Relaxed structures: Ni(111) on Nb2O5(100) (B-type pentoxide structure)

The metal film is strained to fit the substrate, and the learned potential PET-MAD placed it. DFT then relaxed the substrate's upper half and the film's two nearest planes, with the rest of the film rigid.

The substrate's slab alone (24 Nb and 60 O atoms), relaxed in r2SCAN+rVV10:
84
Lattice="4.8681 0 0 0 16.6459 0 0 0 30.2265" pbc="T T F"
O 0.163 0.683 5.501
O 4.707 3.457 5.5
O 0.163 6.231 5.501
O 4.707 9.005 5.5
O 0.163 11.78 5.501
O 4.707 14.554 5.5
O 2.548 0.423 6.311
Nb 3.786 1.837 6.291
O 2.322 3.198 6.31
Nb 1.08 4.612 6.29
O 2.548 5.971 6.311
Nb 3.786 7.386 6.291
O 2.322 8.746 6.31
Nb 1.08 10.16 6.29
O 2.548 11.52 6.311
Nb 3.786 12.934 6.291
O 2.322 14.295 6.31
Nb 1.08 15.709 6.29
O 4.365 1.952 8.089
O 0.503 4.726 8.088
O 4.365 7.501 8.089
O 0.503 10.275 8.088
O 4.365 13.049 8.089
O 0.503 15.823 8.088
O 2.157 1.088 9.42
O 2.711 3.862 9.42
O 2.157 6.636 9.42
O 2.711 9.411 9.42
O 2.157 12.185 9.42
O 2.711 14.96 9.42
Nb 3.686 2.398 9.815
Nb 1.182 5.172 9.814
Nb 3.686 7.947 9.815
Nb 1.182 10.72 9.814
Nb 3.686 13.495 9.815
Nb 1.182 16.269 9.814
O 4.518 0.518 10.629
O 0.35 3.292 10.629
O 4.518 6.066 10.629
O 0.35 8.841 10.629
O 4.518 11.615 10.629
O 0.35 14.389 10.629
O 2.784 2.234 11.718
O 2.084 5.008 11.718
O 2.784 7.783 11.718
O 2.084 10.557 11.718
O 2.784 13.331 11.718
O 2.084 16.106 11.718
Nb 3.617 0.353 12.532
Nb 1.252 3.127 12.534
Nb 3.617 5.901 12.532
Nb 1.252 8.676 12.534
Nb 3.617 11.45 12.532
Nb 1.252 14.225 12.534
O 0.278 1.663 12.927
O 4.591 4.437 12.927
O 0.278 7.211 12.927
O 4.591 9.985 12.927
O 0.278 12.76 12.927
O 4.591 15.534 12.927
O 2.936 0.798 14.257
O 1.931 3.573 14.26
O 2.936 6.347 14.257
O 1.931 9.122 14.26
O 2.936 11.896 14.257
O 1.931 14.671 14.26
O 4.745 2.329 16.036
O 0.104 5.1 16.039
O 4.745 7.878 16.036
O 0.104 10.649 16.039
O 4.745 13.427 16.036
O 0.104 16.197 16.039
Nb 3.516 0.912 16.055
Nb 1.353 3.685 16.059
Nb 3.516 6.461 16.055
Nb 1.353 9.234 16.059
Nb 3.516 12.01 16.055
Nb 1.353 14.782 16.059
O 2.263 2.067 16.845
O 2.586 4.843 16.85
O 2.263 7.615 16.845
O 2.586 10.392 16.85
O 2.263 13.164 16.845
O 2.586 15.941 16.85

The strained film alone (64 Ni atoms), relaxed in r2SCAN+rVV10:
64
Lattice="4.8681 0 0 0 16.6459 0 0 0 30.2265" pbc="T T F"
Ni 1.736 0.384 19.078
Ni 4.17 0.384 19.078
Ni 0.519 2.465 19.078
Ni 2.954 2.465 19.078
Ni 1.736 4.546 19.078
Ni 4.17 4.546 19.078
Ni 0.519 6.627 19.078
Ni 2.954 6.627 19.078
Ni 1.736 8.707 19.078
Ni 4.17 8.707 19.078
Ni 0.519 10.788 19.078
Ni 2.954 10.788 19.078
Ni 1.736 12.869 19.078
Ni 4.17 12.869 19.078
Ni 0.519 14.95 19.078
Ni 2.954 14.95 19.078
Ni 0.519 1.063 21.08
Ni 2.954 1.063 21.08
Ni 1.736 3.143 21.08
Ni 4.171 3.143 21.08
Ni 0.519 5.224 21.08
Ni 2.954 5.224 21.08
Ni 1.736 7.305 21.08
Ni 4.171 7.305 21.08
Ni 0.519 9.386 21.08
Ni 2.954 9.386 21.08
Ni 1.736 11.466 21.08
Ni 4.171 11.466 21.08
Ni 0.519 13.547 21.08
Ni 2.954 13.547 21.08
Ni 1.736 15.628 21.08
Ni 4.171 15.628 21.08
Ni 1.736 1.739 23.094
Ni 4.17 1.739 23.094
Ni 0.519 3.82 23.094
Ni 2.953 3.82 23.094
Ni 1.736 5.901 23.094
Ni 4.17 5.901 23.094
Ni 0.519 7.982 23.094
Ni 2.953 7.982 23.094
Ni 1.736 10.062 23.094
Ni 4.17 10.062 23.094
Ni 0.519 12.143 23.094
Ni 2.953 12.143 23.094
Ni 1.736 14.224 23.094
Ni 4.17 14.224 23.094
Ni 0.519 16.305 23.094
Ni 2.953 16.305 23.094
Ni 1.736 0.352 25.095
Ni 4.17 0.352 25.095
Ni 0.519 2.433 25.095
Ni 2.953 2.433 25.095
Ni 1.736 4.514 25.095
Ni 4.17 4.514 25.095
Ni 0.519 6.595 25.095
Ni 2.953 6.595 25.095
Ni 1.736 8.675 25.095
Ni 4.17 8.675 25.095
Ni 0.519 10.756 25.095
Ni 2.953 10.756 25.095
Ni 1.736 12.837 25.095
Ni 4.17 12.837 25.095
Ni 0.519 14.918 25.095
Ni 2.953 14.918 25.095
